Relaxed surfaces of Ti19GeS36 (P-3m1)

Miller indices refer to the conventional cell with roughly a = 10.3 Å, c = 12.2 Å. A slab's termination, or an adsorbate's site, needn't be the most stable one. Unless it was free, the lattice is the bulk crystal's, which may come from another functional.

A (11-20) slab (3 Ge, 108 S and 57 Ti atoms), relaxed in r2SCAN:
168
Lattice="12.1643 0 0 0 17.8026 0 0 0 31.836" pbc="T T F"
S 8.129 1.05 7.181
S 10.154 4.919 7.196
S 2.011 12.884 7.196
S 4.035 16.752 7.181
Ti 9.18 2.944 7.836
Ti 2.984 14.859 7.836
S 4.336 1.971 8.936
S 7.828 15.832 8.936
S 10.658 7.875 9.079
S 1.506 9.928 9.079
Ti 8.856 0.052 9.211
S 10.591 1.884 9.235
S 1.573 15.919 9.235
Ti 3.308 17.751 9.211
S 7.779 3.995 9.27
Ti 9.457 5.796 9.251
Ti 2.707 12.006 9.251
S 4.385 13.808 9.27
S 4.344 4.931 10.619
S 7.82 12.872 10.619
S 1.739 1.023 10.703
S 7.874 6.901 10.713
S 1.541 7.017 10.748
Ti 0 8.901 10.741
S 10.624 10.786 10.748
S 4.291 10.902 10.713
S 10.426 16.779 10.703
S 7.66 1.035 10.907
Ti 3.363 2.813 10.859
S 10.718 4.87 10.886
Ti 9.452 8.761 10.912
Ge 6.082 8.901 10.882
Ti 2.712 9.041 10.912
S 1.446 12.933 10.886
Ti 8.801 14.99 10.859
S 4.504 16.767 10.907
Ti 9.2 2.931 11.016
Ti 2.964 14.872 11.016
Ti 3.055 5.788 12.271
Ti 9.109 12.015 12.271
S 1.689 3.881 12.353
S 4.423 7.975 12.354
S 7.741 9.827 12.354
S 10.476 13.922 12.353
Ti 9.209 0.033 12.554
S 4.509 1.907 12.603
S 10.655 1.933 12.556
S 7.764 3.977 12.573
Ti 9.219 5.845 12.64
S 10.756 7.869 12.577
S 1.408 9.934 12.577
Ti 2.946 11.958 12.64
S 4.401 13.826 12.573
S 1.509 15.87 12.556
S 7.655 15.896 12.603
Ti 2.955 17.77 12.554
S 1.68 6.921 14.139
S 10.484 10.882 14.139
S 1.464 1.013 14.191
S 7.799 1.01 14.237
Ti 3.005 3.057 14.215
S 10.676 4.942 14.243
S 4.388 4.963 14.159
S 7.794 6.919 14.189
S 4.37 10.883 14.189
S 7.776 12.839 14.159
S 1.488 12.86 14.243
Ti 9.159 14.746 14.215
S 4.365 16.793 14.237
S 10.701 16.79 14.191
Ti 9.242 2.993 14.256
Ti 2.97 8.895 14.311
Ti 9.194 8.908 14.311
Ti 2.922 14.809 14.256
Ti 0 0 15.918
Ge 6.082 0 15.918
Ti 9.324 0.028 15.918
S 4.36 1.983 15.918
S 10.756 2.002 15.918
S 1.581 3.971 15.918
S 7.781 3.955 15.918
Ti 9.177 5.896 15.918
Ti 2.964 5.96 15.918
S 4.424 7.921 15.918
S 10.615 7.918 15.918
S 1.55 9.885 15.918
S 7.74 9.882 15.918
Ti 9.201 11.842 15.918
Ti 2.987 11.907 15.918
S 4.383 13.848 15.918
S 10.584 13.832 15.918
S 1.409 15.801 15.918
S 7.805 15.819 15.918
Ti 2.84 17.774 15.918
Ti 2.97 8.895 17.525
Ti 9.194 8.908 17.525
S 1.464 1.013 17.645
S 7.799 1.01 17.599
Ti 9.242 2.993 17.58
Ti 3.005 3.057 17.621
S 10.676 4.942 17.593
S 7.794 6.919 17.647
S 4.37 10.883 17.647
S 1.488 12.86 17.593
Ti 9.159 14.746 17.621
Ti 2.922 14.809 17.58
S 4.365 16.793 17.599
S 10.701 16.79 17.645
S 4.388 4.963 17.677
S 1.68 6.921 17.697
S 10.484 10.882 17.697
S 7.776 12.839 17.677
S 4.509 1.907 19.232
Ti 9.219 5.845 19.196
Ti 2.946 11.958 19.196
S 7.655 15.896 19.232
Ti 9.209 0.033 19.281
S 10.655 1.933 19.28
S 7.764 3.977 19.263
S 10.756 7.869 19.259
S 1.408 9.934 19.259
S 4.401 13.826 19.263
S 1.509 15.87 19.28
Ti 2.955 17.77 19.281
S 1.689 3.881 19.483
S 4.423 7.975 19.482
S 7.741 9.827 19.482
S 10.476 13.922 19.483
Ti 3.055 5.788 19.565
Ti 9.109 12.015 19.565
Ti 9.2 2.931 20.82
Ti 2.964 14.872 20.82
S 7.66 1.035 20.929
S 10.718 4.87 20.95
Ti 9.452 8.761 20.924
Ti 2.712 9.041 20.924
S 1.446 12.933 20.95
S 4.504 16.767 20.929
Ti 3.363 2.813 20.977
Ge 6.082 8.901 20.954
Ti 8.801 14.99 20.977
S 1.739 1.023 21.133
S 7.874 6.901 21.123
S 1.541 7.017 21.088
Ti 0 8.901 21.095
S 10.624 10.786 21.088
S 4.291 10.902 21.123
S 10.426 16.779 21.133
S 4.344 4.931 21.217
S 7.82 12.872 21.217
Ti 8.856 0.052 22.625
S 10.591 1.884 22.601
S 7.779 3.995 22.566
Ti 9.457 5.796 22.585
Ti 2.707 12.006 22.585
S 4.385 13.808 22.566
S 1.573 15.919 22.601
Ti 3.308 17.751 22.625
S 10.658 7.875 22.757
S 1.506 9.928 22.757
S 4.336 1.971 22.9
S 7.828 15.832 22.9
Ti 9.18 2.944 24
Ti 2.984 14.859 24
S 10.154 4.919 24.64
S 2.011 12.884 24.64
S 8.129 1.05 24.655
S 4.035 16.752 24.655
